Relaxed structures from a DFT study of these cases:
- HfCl4 adsorbed on a full inhibitor layer of dichlorodimethylsilane (bound by SiMe2Cl2 + H* → SiC2H6Cl* + HCl; 2.6 per nm²) on amorphous Si3N4 with 4.3 NH2 and 4.3 NH per nm²
- the reaction N-H* + HfCl4 → N-HfCl3* + HCl at a full inhibitor layer of dichlorodimethylsilane (bound by SiMe2Cl2 + H* → SiC2H6Cl* + HCl; 2.6 per nm²) on amorphous Si3N4 with 4.3 NH2 and 4.3 NH per nm²
- the reaction N-[C2H6ClSi]* + HfCl4 → N-HfCl3* + [C2H6ClSi]Cl at a full inhibitor layer of dichlorodimethylsilane (bound by SiMe2Cl2 + H* → SiC2H6Cl* + HCl; 2.6 per nm²) on amorphous Si3N4 with 4.3 NH2 and 4.3 NH per nm²
- HfCl4 adsorbed on a full inhibitor layer of dichlorodimethylsilane (bound by SiMe2Cl2 + H* → SiC2H6Cl* + HCl; 2.6 per nm²), less one molecule per cell, on amorphous Si3N4 with 4.3 NH2 and 4.3 NH per nm²
- the reaction N-H* + HfCl4 → N-HfCl3* + HCl at a full inhibitor layer of dichlorodimethylsilane (bound by SiMe2Cl2 + H* → SiC2H6Cl* + HCl; 2.6 per nm²), less one molecule per cell, on amorphous Si3N4 with 4.3 NH2 and 4.3 NH per nm²
- the reaction N-[C2H6ClSi]* + HfCl4 → N-HfCl3* + [C2H6ClSi]Cl at a full inhibitor layer of dichlorodimethylsilane (bound by SiMe2Cl2 + H* → SiC2H6Cl* + HCl; 2.6 per nm²), less one molecule per cell, on amorphous Si3N4 with 4.3 NH2 and 4.3 NH per nm²

They can include metastable forms and reference structures, such as a clean host or a free molecule. Learned potentials proposed many of the starting structures, and made any amorphous part.

A slab (C6Cl3H43N46Si34), relaxed in r2SCAN+rVV10 with the first 39 atoms held:
132
Lattice="10.7284 0 0 0.5929 10.8538 0 0 0 25" pbc="T T F"
H 2.188 4.547 6
H 5.754 2.33 6.18
H 10.494 4.261 6.169
H 3.997 7.335 6.398
H 6.981 8.052 6.418
H 3.483 2.948 6.589
H 6.258 10.457 6.727
H 5.228 4.859 6.786
Si 1.007 4.577 6.898
H 1.956 8.568 7.009
H 10.335 1.802 7.179
N 3.734 6.919 7.282
Si 5.192 1.868 7.478
N 3.711 2.662 7.536
N 8.811 6.255 7.483
H 2.967 10.382 7.474
N 5.474 0.144 7.553
H 8.732 0.884 7.606
H 11.187 8.916 7.608
N 0.959 6.191 7.706
Si 7.428 7.49 7.714
N 8.138 0.096 7.828
Si 4.791 5.75 7.882
Si 2.231 7.385 7.867
N 10.335 8.554 8.019
N 1.193 3.546 8.275
Si 10.277 6.88 8.401
N 3.258 10.443 8.433
Si 10.619 2.415 8.501
N 6.178 6.616 8.522
Si 6.697 0.455 8.707
N 6.376 2.136 8.839
Si 2.889 3.427 8.774
Si 9.291 9.658 8.783
Si 8.696 4.95 8.914
N 7.897 8.588 8.904
N 9.094 3.269 8.985
N 3.942 4.813 9.137
N 2.371 7.853 9.543
Si 2.264 0.797 9.614
N 0.545 1.153 9.567
Si 3.479 9.258 9.634
N 9.785 5.981 9.79
Si 7.489 3.035 9.851
N 7.275 4.75 9.895
N 3.079 2.265 10.001
N 4.979 8.636 9.993
Si 6.626 8.927 10.026
Si 6.415 6.206 10.223
N 7.1 10.535 10.337
N 9.649 10.548 10.29
Si 3.924 5.074 10.82
N 3.408 10.558 10.807
Si 10.524 0.281 10.891
Si 2.001 7.053 11.097
N 4.991 6.28 11.202
N 6.953 7.638 11.177
N 2.304 5.327 11.263
Si 10.031 5.756 11.448
N 7.758 2.486 11.487
Si 8.434 10.314 11.472
Si 3.641 2.445 11.633
N 4.648 3.778 11.628
Si 4.763 7.941 11.632
N 0.98 9.68 11.564
N 10.519 4.125 11.805
N 0.416 7.037 11.755
N 3.059 8.008 12.125
N 4.725 1.246 12.215
N 10.444 1.354 12.282
Si 9.422 2.803 12.29
N 9.017 8.845 12.271
Si 4.346 10.699 12.264
Si 1.444 4.267 12.398
Si 10.67 8.565 12.361
Si 6.427 1.722 12.536
H 5 4.056 12.537
N 8.704 6.036 12.505
N 2.209 2.703 12.588
Si 7.948 7.543 12.58
N 5.189 9.27 12.683
Si 2.155 9.374 12.803
N 7.254 0.253 12.855
H 6.103 9.421 13.086
Si 1.24 1.418 13.249
H 8.605 5.347 13.247
N 2.91 10.842 13.312
H 7.764 0.118 13.718
N 9.04 3.315 13.907
N 0.882 8.771 13.856
N 6.273 2.655 13.975
H 6.895 3.457 14.015
N 1.409 4.962 13.972
H 1.33 5.972 14.008
N 7.329 7.87 14.162
Cl 5.319 5.662 14.316
H 9.907 3.614 14.355
H 8.622 2.619 14.513
H 7.866 8.649 14.541
H 2.146 4.653 14.593
N 0.742 1.843 14.826
H 4.267 0.195 15.011
H 10.721 1.311 15.248
H 6.55 10.599 15.324
Si 6.35 7.115 15.351
H 4.451 8.682 15.358
H 1.478 2.021 15.497
Si 5.636 2.199 15.501
H 9.944 6.754 15.546
Si 0.521 8.845 15.501
C 5.151 0.424 15.61
Cl 9.539 10.138 15.756
Cl 3.843 3.181 16.021
H 2.311 10.462 16.036
C 5.013 8.136 16.116
C 10.684 7.225 16.196
H 8.091 5.634 16.341
H 0.808 6.543 16.264
H 4.34 7.44 16.624
C 1.825 9.634 16.553
H 4.891 0.226 16.653
H 7.253 3.649 16.698
C 7.338 6.332 16.712
H 7.702 1.942 16.79
C 6.86 2.641 16.826
H 2.59 8.903 16.818
H 5.388 8.843 16.857
H 10.256 7.336 17.194
H 7.858 7.116 17.27
H 6.677 5.809 17.406
H 1.379 10.006 17.478
H 6.409 2.573 17.818

A slab (C6Cl7H43HfN46Si34), relaxed in r2SCAN+rVV10 with the first 39 atoms held:
137
Lattice="10.7284 0 0 0.5929 10.8538 0 0 0 27.5" pbc="T T F"
H 2.188 4.547 6
H 5.754 2.33 6.18
H 10.494 4.261 6.169
H 3.997 7.335 6.398
H 6.981 8.052 6.417
H 3.483 2.948 6.589
H 6.258 10.457 6.727
H 5.228 4.859 6.786
Si 1.007 4.577 6.898
H 1.956 8.568 7.009
H 10.335 1.802 7.178
N 3.734 6.919 7.282
Si 5.192 1.868 7.478
N 3.711 2.662 7.536
N 8.811 6.255 7.483
H 2.967 10.382 7.474
N 5.474 0.144 7.553
H 8.732 0.884 7.605
H 11.187 8.916 7.608
N 0.959 6.191 7.706
Si 7.428 7.49 7.714
N 8.138 0.096 7.828
Si 4.791 5.75 7.882
Si 2.231 7.385 7.867
N 10.335 8.554 8.019
N 1.193 3.546 8.275
Si 10.277 6.88 8.401
N 3.258 10.443 8.433
Si 10.619 2.415 8.501
N 6.178 6.616 8.522
Si 6.697 0.455 8.707
N 6.376 2.136 8.839
Si 2.889 3.427 8.774
Si 9.291 9.658 8.783
Si 8.696 4.95 8.914
N 7.897 8.588 8.904
N 9.094 3.269 8.985
N 3.942 4.813 9.137
N 2.371 7.853 9.543
N 0.559 1.14 9.541
Si 2.279 0.801 9.606
Si 3.482 9.262 9.63
Si 7.489 3.038 9.845
N 9.784 5.984 9.801
N 7.275 4.751 9.892
N 3.112 2.26 9.982
N 4.98 8.631 9.973
Si 6.63 8.935 10.029
Si 6.42 6.211 10.225
N 7.111 10.541 10.332
N 9.659 10.535 10.29
Si 3.918 5.089 10.824
N 3.424 10.565 10.802
Si 10.553 0.246 10.866
Si 1.972 7.074 11.116
N 4.994 6.289 11.214
N 6.977 7.634 11.154
N 2.297 5.342 11.315
N 7.777 2.5 11.485
Si 9.982 5.78 11.469
Si 8.441 10.325 11.482
Si 3.659 2.458 11.613
N 4.653 3.804 11.642
Si 4.741 7.951 11.606
N 0.988 9.653 11.573
N 10.455 4.137 11.848
N 0.393 7.035 11.806
N 3.056 8.008 12.128
N 4.746 1.275 12.213
N 10.506 1.339 12.219
Si 9.447 2.726 12.249
N 9.011 8.866 12.308
Si 4.374 10.722 12.253
Si 1.402 4.232 12.356
Si 10.667 8.578 12.426
N 2.191 2.708 12.495
N 8.646 6.052 12.523
Si 6.452 1.75 12.563
H 4.901 4.115 12.576
Si 7.909 7.579 12.592
N 5.229 9.295 12.596
Si 2.164 9.38 12.822
N 7.29 0.296 12.85
Si 1.28 1.409 13.23
H 6.014 9.295 13.231
N 2.939 10.849 13.301
H 8.752 5.591 13.426
H 7.634 0.005 13.754
H 6.52 3.686 13.898
N 0.908 8.798 13.901
N 6.386 2.686 14.007
N 9.202 2.763 14.008
N 1.255 4.785 14.051
H 0.912 5.746 14.114
N 7.223 7.934 14.147
H 9.141 1.774 14.269
H 8.302 3.154 14.271
H 2.167 4.788 14.512
Cl 5.379 5.574 14.586
H 3.785 8.056 14.577
H 7.88 8.575 14.598
N 0.836 1.828 14.809
H 5.924 10.76 14.931
Si 6.051 7.41 15.309
Cl 3.673 2.793 15.403
C 4.415 8.266 15.44
H 1.488 1.425 15.477
Si 5.67 2.281 15.536
Cl 8.96 5.184 15.609
Si 0.606 9.138 15.553
H 4.482 9.34 15.585
Cl 9.548 10.305 15.565
Hf 10.686 3.449 15.663
C 5.652 0.454 15.818
H 2.692 10.51 15.846
H 6.618 0.073 16.147
H 9.887 7.294 16.338
H 3.93 7.835 16.322
C 1.908 10.09 16.472
H 4.926 0.27 16.615
C 10.831 7.742 16.632
H 0.856 6.953 16.663
H 6.209 4.271 16.895
H 0.836 0.035 17.041
C 6.338 3.193 16.988
C 6.779 7.367 17.009
H 7.651 6.729 17.122
H 7.393 2.979 17.161
Cl 1.529 4.52 17.174
H 2.376 9.42 17.197
H 7.069 8.391 17.269
Cl 9.776 2.239 17.481
H 10.721 8.128 17.649
H 6.017 7.057 17.728
H 5.773 2.858 17.864
H 2.446 2.715 18.255
Cl 2.968 1.678 18.834

A slab (C6Cl6H42HfN46Si34), relaxed in r2SCAN+rVV10 with the first 39 atoms held:
135
Lattice="10.7284 0 0 0.5929 10.8538 0 0 0 27.5" pbc="T T F"
H 2.188 4.547 6
H 5.754 2.33 6.18
H 10.494 4.261 6.169
H 3.997 7.335 6.398
H 6.981 8.052 6.417
H 3.483 2.948 6.589
H 6.258 10.457 6.727
H 5.228 4.859 6.786
Si 1.007 4.577 6.898
H 1.956 8.568 7.009
H 10.335 1.802 7.178
N 3.734 6.919 7.282
Si 5.192 1.868 7.478
N 3.711 2.662 7.536
N 8.811 6.255 7.483
H 2.967 10.382 7.474
N 5.474 0.144 7.553
H 8.732 0.884 7.605
H 11.187 8.916 7.608
N 0.959 6.191 7.706
Si 7.428 7.49 7.714
N 8.138 0.096 7.828
Si 4.791 5.75 7.882
Si 2.231 7.385 7.867
N 10.335 8.554 8.019
N 1.193 3.546 8.275
Si 10.277 6.88 8.401
N 3.258 10.443 8.433
Si 10.619 2.415 8.501
N 6.178 6.616 8.522
Si 6.697 0.455 8.707
N 6.376 2.136 8.839
Si 2.889 3.427 8.774
Si 9.291 9.658 8.783
Si 8.696 4.95 8.914
N 7.897 8.588 8.904
N 9.094 3.269 8.985
N 3.942 4.813 9.137
N 2.371 7.853 9.543
N 0.555 1.143 9.548
Si 2.273 0.801 9.605
Si 3.479 9.262 9.631
Si 7.49 3.038 9.849
N 9.781 5.987 9.801
N 7.275 4.751 9.894
N 3.109 2.259 9.98
N 4.977 8.632 9.974
Si 6.626 8.933 10.022
Si 6.418 6.211 10.226
N 7.109 10.537 10.329
N 9.66 10.535 10.291
Si 3.921 5.087 10.824
N 3.41 10.565 10.803
Si 10.551 0.25 10.875
Si 1.977 7.075 11.116
N 4.994 6.289 11.219
N 6.967 7.64 11.159
N 2.301 5.343 11.307
N 7.776 2.499 11.492
Si 9.986 5.778 11.468
Si 8.44 10.312 11.475
Si 3.66 2.454 11.609
N 4.655 3.8 11.64
Si 4.749 7.954 11.613
N 0.983 9.655 11.583
N 10.462 4.136 11.838
N 0.399 7.032 11.808
N 3.057 8.013 12.13
N 4.739 1.264 12.202
N 10.501 1.343 12.232
Si 9.448 2.734 12.258
Si 1.408 4.233 12.346
N 9.012 8.856 12.303
Si 4.357 10.719 12.253
Si 10.666 8.573 12.429
N 2.198 2.709 12.496
N 8.649 6.046 12.522
Si 6.445 1.73 12.555
H 4.911 4.108 12.574
Si 7.91 7.572 12.594
N 5.21 9.293 12.62
N 7.257 0.261 12.842
Si 2.158 9.379 12.83
H 6.086 9.383 13.113
Si 1.279 1.42 13.243
N 2.93 10.85 13.308
H 8.763 5.597 13.432
H 7.699 0.053 13.728
H 6.532 3.626 13.943
N 0.9 8.79 13.91
N 6.37 2.628 14.016
N 9.219 2.819 14.014
N 1.278 4.803 14.03
H 0.948 5.767 14.09
N 7.225 7.924 14.145
H 9.122 1.847 14.324
H 8.354 3.272 14.283
H 2.189 4.797 14.491
H 3.774 7.92 14.523
Cl 5.475 5.503 14.632
H 7.843 8.612 14.576
N 0.856 1.862 14.819
H 5.696 10.729 14.872
Si 6.053 7.391 15.303
C 4.371 8.158 15.402
H 1.513 1.46 15.482
Si 5.687 2.175 15.543
Si 0.571 9.19 15.544
H 4.381 9.232 15.549
Cl 9.599 10.486 15.511
Cl 3.708 2.771 15.575
Cl 8.986 5.216 15.644
C 5.588 0.337 15.732
Hf 10.742 3.512 15.678
H 2.693 10.499 15.841
H 7.151 10.723 15.892
H 9.679 7.501 16.309
H 3.888 7.694 16.268
C 1.919 10.069 16.471
H 4.968 0.136 16.609
C 10.64 7.879 16.644
H 0.59 7.031 16.752
H 6.493 4.076 16.893
C 6.479 2.992 16.989
C 6.772 7.413 17.008
H 0.869 0 17.08
H 7.503 2.649 17.14
Cl 1.551 4.696 17.092
H 7.676 6.824 17.129
H 2.385 9.353 17.151
H 7.004 8.453 17.262
Cl 9.936 2.301 17.551
H 10.501 8.327 17.632
H 6.028 7.067 17.728
H 5.901 2.737 17.881

A slab (C6Cl3H43N46Si34), relaxed in r2SCAN+rVV10 with the first 39 atoms held:
132
Lattice="10.7284 0 0 0.5929 10.8538 0 0 0 25" pbc="T T F"
H 2.188 4.547 6
H 5.754 2.33 6.18
H 10.494 4.261 6.169
H 3.997 7.335 6.398
H 6.981 8.052 6.418
H 3.483 2.948 6.589
H 6.258 10.457 6.727
H 5.228 4.859 6.786
Si 1.007 4.577 6.898
H 1.956 8.568 7.009
H 10.335 1.802 7.179
N 3.734 6.919 7.282
Si 5.192 1.868 7.478
N 3.711 2.662 7.536
N 8.811 6.255 7.483
H 2.967 10.382 7.474
N 5.474 0.144 7.553
H 8.732 0.884 7.606
H 11.187 8.916 7.608
N 0.959 6.191 7.706
Si 7.428 7.49 7.714
N 8.138 0.096 7.828
Si 4.791 5.75 7.882
Si 2.231 7.385 7.867
N 10.335 8.554 8.019
N 1.193 3.546 8.275
Si 10.277 6.88 8.401
N 3.258 10.443 8.433
Si 10.619 2.415 8.501
N 6.178 6.616 8.522
Si 6.697 0.455 8.707
N 6.376 2.136 8.839
Si 2.889 3.427 8.774
Si 9.291 9.658 8.783
Si 8.696 4.95 8.914
N 7.897 8.588 8.904
N 9.094 3.269 8.985
N 3.942 4.813 9.137
N 2.371 7.853 9.543
Si 2.266 0.797 9.613
N 0.548 1.151 9.561
Si 3.481 9.258 9.632
N 9.784 5.976 9.789
Si 7.492 3.031 9.853
N 7.277 4.748 9.897
N 3.082 2.265 10
N 4.98 8.624 9.984
Si 6.629 8.929 10.026
Si 6.422 6.206 10.225
N 7.098 10.536 10.342
N 9.645 10.555 10.292
Si 3.934 5.076 10.825
N 3.42 10.56 10.803
Si 10.529 0.277 10.887
Si 1.992 7.053 11.093
N 5.011 6.272 11.243
N 6.97 7.634 11.159
N 2.315 5.329 11.28
Si 10.022 5.751 11.445
N 7.766 2.477 11.486
N 0.977 9.668 11.544
Si 8.432 10.33 11.482
Si 3.651 2.443 11.627
N 4.657 3.777 11.622
Si 4.752 7.945 11.619
N 0.404 7.033 11.742
N 10.511 4.123 11.812
N 3.055 8.005 12.111
N 4.728 1.248 12.225
N 10.47 1.347 12.276
Si 9.43 2.776 12.295
N 9.01 8.856 12.279
Si 4.345 10.702 12.268
Si 1.435 4.255 12.379
Si 10.664 8.563 12.355
H 5.036 4.022 12.53
N 8.703 6.04 12.512
Si 6.432 1.74 12.558
N 2.223 2.714 12.585
Si 7.944 7.549 12.569
N 5.185 9.268 12.666
Si 2.144 9.367 12.788
N 7.268 0.273 12.874
H 6.076 9.381 13.124
Si 1.267 1.422 13.269
H 8.586 5.362 13.261
N 2.893 10.831 13.297
H 7.754 0.112 13.748
N 0.885 8.743 13.833
N 9.048 3.264 13.904
N 6.237 2.724 13.96
H 6.945 3.453 14.045
N 1.344 4.897 13.992
H 0.944 5.828 14.048
H 4.705 5.765 14.075
N 7.275 7.861 14.131
H 9.83 3.741 14.342
H 4.135 7.4 14.42
H 2.236 4.927 14.475
H 7.827 8.619 14.533
H 8.676 2.597 14.568
C 4.682 6.55 14.835
N 0.945 1.837 14.893
H 3.923 0.457 14.996
H 6.151 10.607 15.045
H 0.942 2.828 15.097
H 0.195 1.37 15.385
Si 6.373 7.085 15.372
C 4.898 0.501 15.486
Si 5.616 2.202 15.49
H 9.844 6.787 15.546
Si 0.578 8.786 15.495
H 3.547 3.488 15.577
H 4.129 6.172 15.697
Cl 9.725 10.175 15.813
Cl 7.397 5.361 15.952
H 2.35 10.398 16.095
C 10.631 7.201 16.181
C 4.384 3.346 16.266
H 0.689 6.446 16.269
H 2.879 8.726 16.324
C 2.036 9.414 16.449
H 4.75 0.238 16.536
H 4.816 4.308 16.529
Cl 7.248 2.071 16.804
H 5.549 8.934 16.768
C 6.306 8.158 16.878
H 7.265 8.644 17.076
H 3.989 2.883 17.173
H 10.204 7.355 17.175
H 1.807 9.479 17.514
H 6.049 7.551 17.749

A slab (C6Cl7H43HfN46Si34), relaxed in r2SCAN+rVV10 with the first 39 atoms held:
137
Lattice="10.7284 0 0 0.5929 10.8538 0 0 0 27.5" pbc="T T F"
H 2.188 4.547 6
H 5.754 2.33 6.18
H 10.494 4.261 6.169
H 3.997 7.335 6.398
H 6.981 8.052 6.417
H 3.483 2.948 6.589
H 6.258 10.457 6.727
H 5.228 4.859 6.786
Si 1.007 4.577 6.898
H 1.956 8.568 7.009
H 10.335 1.802 7.178
N 3.734 6.919 7.282
Si 5.192 1.868 7.478
N 3.711 2.662 7.536
N 8.811 6.255 7.483
H 2.967 10.382 7.474
N 5.474 0.144 7.553
H 8.732 0.884 7.605
H 11.187 8.916 7.608
N 0.959 6.191 7.706
Si 7.428 7.49 7.714
N 8.138 0.096 7.828
Si 4.791 5.75 7.882
Si 2.231 7.385 7.867
N 10.335 8.554 8.019
N 1.193 3.546 8.275
Si 10.277 6.88 8.401
N 3.258 10.443 8.433
Si 10.619 2.415 8.501
N 6.178 6.616 8.522
Si 6.697 0.455 8.707
N 6.376 2.136 8.839
Si 2.889 3.427 8.774
Si 9.291 9.658 8.783
Si 8.696 4.95 8.914
N 7.897 8.588 8.904
N 9.094 3.269 8.985
N 3.942 4.813 9.137
N 2.371 7.853 9.543
Si 2.259 0.796 9.615
N 0.541 1.149 9.566
Si 3.481 9.26 9.634
N 9.79 5.954 9.785
Si 7.49 3.034 9.851
N 7.274 4.749 9.891
N 3.066 2.272 10.009
N 4.985 8.632 9.974
Si 6.634 8.937 10.028
Si 6.434 6.213 10.223
N 7.111 10.54 10.345
N 9.653 10.532 10.3
Si 3.946 5.084 10.823
N 3.412 10.559 10.801
Si 10.523 0.281 10.903
Si 1.988 7.072 11.086
N 5.021 6.28 11.236
N 6.983 7.642 11.154
N 2.334 5.351 11.304
N 7.76 2.49 11.487
Si 10.011 5.768 11.452
Si 8.445 10.305 11.496
Si 3.643 2.453 11.634
N 4.656 3.783 11.625
Si 4.754 7.954 11.603
N 0.962 9.704 11.63
N 0.391 7.048 11.68
N 10.522 4.159 11.903
N 3.063 8.019 12.087
N 4.719 1.25 12.21
N 10.463 1.382 12.272
Si 9.407 2.792 12.319
N 9.022 8.85 12.333
Si 4.338 10.704 12.264
Si 1.451 4.306 12.389
Si 10.685 8.539 12.407
Si 6.427 1.731 12.544
H 5.046 4.024 12.531
N 8.684 6.04 12.506
N 2.219 2.748 12.613
Si 7.931 7.552 12.583
N 5.192 9.278 12.639
Si 2.143 9.352 12.841
N 7.285 0.284 12.863
Si 1.245 1.43 13.249
H 6.01 9.318 13.23
N 2.302 0 13.305
H 8.622 5.393 13.289
H 7.678 0.069 13.768
N 0.972 8.536 13.842
N 8.988 3.235 13.925
H 4.613 5.866 13.853
N 6.205 2.681 13.958
N 1.566 5.143 14.019
H 6.802 3.498 14.054
N 7.197 7.849 14.122
H 2.554 5.02 14.263
H 4.018 7.472 14.317
H 8.439 2.601 14.49
H 9.8 3.485 14.477
H 7.87 8.433 14.618
H 1.122 4.514 14.699
C 4.549 6.587 14.671
N 0.766 1.906 14.834
H 4.125 0.137 14.97
H 10.703 1.401 15.219
H 6.428 10.523 15.154
H 3.369 3.205 15.261
Si 6.226 7.051 15.302
Hf 1.286 7.177 15.334
C 5.056 0.35 15.498
H 1.514 1.874 15.518
Si 5.54 2.132 15.459
H 4.022 6.137 15.517
Cl 7.056 5.221 15.816
Cl 9.798 6.893 15.905
C 4.123 3.15 16.052
H 4.414 4.162 16.322
Cl 9.525 10.269 16.272
Cl 2.573 8.837 16.465
H 4.878 0.13 16.555
H 5.565 8.897 16.794
Cl 7.059 2.265 16.897
H 3.657 2.703 16.933
C 6.189 8.01 16.876
Cl 2.008 5.541 17.037
H 7.202 8.301 17.162
H 5.776 7.379 17.667
H 0.669 0.682 18.027
H 10.074 1.862 18.16
Si 9.85 10.407 18.335
C 10.473 0.925 18.555
Cl 10.687 8.636 18.947
H 7.167 0.669 19.035
H 7.571 9.763 18.983
C 8.252 10.574 19.242
H 10.709 1.065 19.611
H 8.458 10.507 20.313

A slab (C4Cl5H37HfN46Si33), relaxed in r2SCAN+rVV10 with the first 39 atoms held:
126
Lattice="10.7284 0 0 0.5929 10.8538 0 0 0 27.5" pbc="T T F"
H 2.188 4.547 6
H 5.754 2.33 6.18
H 10.494 4.261 6.169
H 3.997 7.335 6.398
H 6.981 8.052 6.417
H 3.483 2.948 6.589
H 6.258 10.457 6.727
H 5.228 4.859 6.786
Si 1.007 4.577 6.898
H 1.956 8.568 7.009
H 10.335 1.802 7.178
N 3.734 6.919 7.282
Si 5.192 1.868 7.478
N 3.711 2.662 7.536
N 8.811 6.255 7.483
H 2.967 10.382 7.474
N 5.474 0.144 7.553
H 8.732 0.884 7.605
H 11.187 8.916 7.608
N 0.959 6.191 7.706
Si 7.428 7.49 7.714
N 8.138 0.096 7.828
Si 4.791 5.75 7.882
Si 2.231 7.385 7.867
N 10.335 8.554 8.019
N 1.193 3.546 8.275
Si 10.277 6.88 8.401
N 3.258 10.443 8.433
Si 10.619 2.415 8.501
N 6.178 6.616 8.522
Si 6.697 0.455 8.707
N 6.376 2.136 8.839
Si 2.889 3.427 8.774
Si 9.291 9.658 8.783
Si 8.696 4.95 8.914
N 7.897 8.588 8.904
N 9.094 3.269 8.985
N 3.942 4.813 9.137
N 2.371 7.853 9.543
Si 2.263 0.794 9.618
N 0.543 1.147 9.563
Si 3.488 9.259 9.631
Si 7.488 3.034 9.85
N 9.788 5.954 9.782
N 7.276 4.749 9.895
N 3.068 2.27 10.009
N 4.987 8.625 9.984
Si 6.638 8.931 10.037
Si 6.433 6.212 10.224
N 7.106 10.539 10.347
N 9.648 10.54 10.302
Si 3.946 5.082 10.823
N 3.423 10.556 10.803
Si 10.524 0.282 10.896
Si 1.986 7.068 11.081
N 7.002 7.626 11.149
N 5.023 6.277 11.241
N 2.331 5.349 11.294
Si 10.019 5.767 11.445
N 7.754 2.492 11.486
Si 8.435 10.325 11.501
Si 3.641 2.453 11.636
N 4.659 3.779 11.619
Si 4.739 7.945 11.611
N 0.969 9.704 11.614
N 0.387 7.059 11.657
N 10.523 4.152 11.874
N 3.055 8 12.107
N 4.716 1.254 12.224
N 10.463 1.378 12.267
Si 9.411 2.792 12.298
N 9.011 8.866 12.329
Si 4.344 10.7 12.272
Si 1.446 4.308 12.382
Si 10.673 8.55 12.375
H 5.029 4.023 12.531
N 8.723 6.055 12.532
Si 6.418 1.75 12.561
N 2.219 2.751 12.613
Si 7.939 7.552 12.583
N 5.201 9.27 12.633
Si 2.136 9.341 12.839
N 7.285 0.306 12.877
Si 1.244 1.432 13.244
H 8.615 5.37 13.277
H 5.953 9.245 13.306
N 2.886 10.845 13.303
H 7.678 0.086 13.78
N 0.932 8.547 13.828
N 8.999 3.246 13.898
N 6.192 2.72 13.979
N 1.513 5.192 13.975
H 6.843 3.5 14.06
H 4.997 5.357 14.057
N 7.218 7.823 14.134
H 2.519 5.228 14.176
H 4.236 6.959 14.21
H 9.811 3.53 14.433
H 8.497 2.592 14.486
H 7.842 8.482 14.598
H 1.189 4.536 14.692
C 4.817 6.194 14.733
N 0.771 1.928 14.821
H 3.883 0.501 15.027
H 6.049 10.543 14.977
H 10.699 1.465 15.232
Si 6.408 6.917 15.361
Hf 1.112 7.276 15.399
C 4.875 0.463 15.479
H 1.515 1.947 15.509
Si 5.744 2.091 15.534
H 4.239 5.835 15.589
Cl 7.588 5.288 15.924
H 3.836 3.523 16.125
Cl 2.808 8.581 16.335
Cl 9.844 7.941 16.4
H 4.751 0.151 16.519
Cl 7.543 1.639 16.542
C 4.776 3.242 16.609
H 5.548 8.792 16.687
H 5.315 4.149 16.872
Cl 1.519 5.402 16.944
C 6.205 7.945 16.879
H 7.166 8.314 17.24
H 4.524 2.721 17.536
H 5.753 7.345 17.671

A slab (C4Cl6H38HfN46Si33), relaxed in r2SCAN+rVV10 with the first 39 atoms held:
128
Lattice="10.7284 0 0 0.5929 10.8538 0 0 0 27.5" pbc="T T F"
H 2.188 4.547 6
H 5.754 2.33 6.18
H 10.494 4.261 6.169
H 3.997 7.335 6.398
H 6.981 8.052 6.417
H 3.483 2.948 6.589
H 6.258 10.457 6.727
H 5.228 4.859 6.786
Si 1.007 4.577 6.898
H 1.956 8.568 7.009
H 10.335 1.802 7.178
N 3.734 6.919 7.282
Si 5.192 1.868 7.478
N 3.711 2.662 7.536
N 8.811 6.255 7.483
H 2.967 10.382 7.474
N 5.474 0.144 7.553
H 8.732 0.884 7.605
H 11.187 8.916 7.608
N 0.959 6.191 7.706
Si 7.428 7.49 7.714
N 8.138 0.096 7.828
Si 4.791 5.75 7.882
Si 2.231 7.385 7.867
N 10.335 8.554 8.019
N 1.193 3.546 8.275
Si 10.277 6.88 8.401
N 3.258 10.443 8.433
Si 10.619 2.415 8.501
N 6.178 6.616 8.522
Si 6.697 0.455 8.707
N 6.376 2.136 8.839
Si 2.889 3.427 8.774
Si 9.291 9.658 8.783
Si 8.696 4.95 8.914
N 7.897 8.588 8.904
N 9.094 3.269 8.985
N 3.942 4.813 9.137
N 2.371 7.853 9.543
Si 2.266 0.795 9.611
N 0.546 1.143 9.553
Si 3.483 9.262 9.637
Si 7.499 3.03 9.836
N 9.798 5.964 9.795
N 7.276 4.747 9.895
N 3.086 2.256 9.984
N 4.982 8.634 9.992
Si 6.634 8.93 10.032
Si 6.422 6.207 10.221
N 7.104 10.538 10.343
N 9.647 10.531 10.297
Si 3.928 5.085 10.826
N 3.423 10.566 10.813
Si 10.53 0.261 10.872
Si 1.982 7.068 11.107
N 5.004 6.284 11.225
N 6.982 7.627 11.15
N 2.316 5.342 11.334
N 7.808 2.45 11.438
Si 10.025 5.76 11.462
Si 8.431 10.335 11.496
Si 3.667 2.438 11.603
N 4.641 3.78 11.585
Si 4.746 7.95 11.622
N 0.982 9.668 11.559
N 0.398 7.045 11.765
N 10.522 4.138 11.882
N 3.05 8.013 12.12
N 4.746 1.263 12.227
N 10.481 1.346 12.251
Si 9.427 2.762 12.274
N 8.996 8.861 12.311
Si 4.37 10.714 12.277
H 5.154 3.949 12.449
Si 1.451 4.232 12.399
Si 10.655 8.577 12.383
Si 6.457 1.768 12.531
N 2.21 2.684 12.531
N 8.698 6.04 12.515
Si 7.928 7.546 12.578
N 5.199 9.275 12.655
Si 2.147 9.371 12.81
N 7.298 0.317 12.874
Si 1.274 1.395 13.192
H 6.014 9.308 13.249
H 8.568 5.368 13.264
N 2.913 10.839 13.315
N 6.26 2.928 13.742
H 4.947 5.641 13.674
H 7.681 0.077 13.778
N 9.039 3.149 13.89
N 0.877 8.775 13.857
H 6.992 3.564 14.013
N 1.506 4.776 14.121
N 7.209 7.811 14.12
H 2.422 5.209 14.267
H 0.849 5.535 14.304
H 3.936 6.978 14.254
H 5.517 2.855 14.424
H 9.644 3.735 14.448
H 8.507 2.546 14.5
C 4.691 6.244 14.545
H 7.728 8.56 14.575
N 0.807 1.739 14.877
H 10.52 1.742 14.968
H 4.284 5.586 15.314
Si 6.193 7.022 15.28
H 1.127 0.945 15.433
H 9.559 7.032 15.41
Cl 3.733 2.523 15.541
Si 11.188 8.893 15.5
Cl 9.718 10.443 15.704
Cl 7.213 5.409 16.101
C 10.291 7.414 16.126
H 2.595 10.065 16.066
H 5.274 9.091 16.232
Hf 1.631 3.415 16.283
H 11.001 6.616 16.346
C 1.923 9.345 16.539
C 5.832 8.236 16.626
Cl 10.087 4.011 16.689
H 2.5 8.43 16.71
H 9.758 7.624 17.055
H 6.75 8.611 17.083
Cl 2.523 5.419 17.199
H 5.234 7.771 17.412
H 1.628 9.737 17.514
Cl 1.621 1.939 18.105
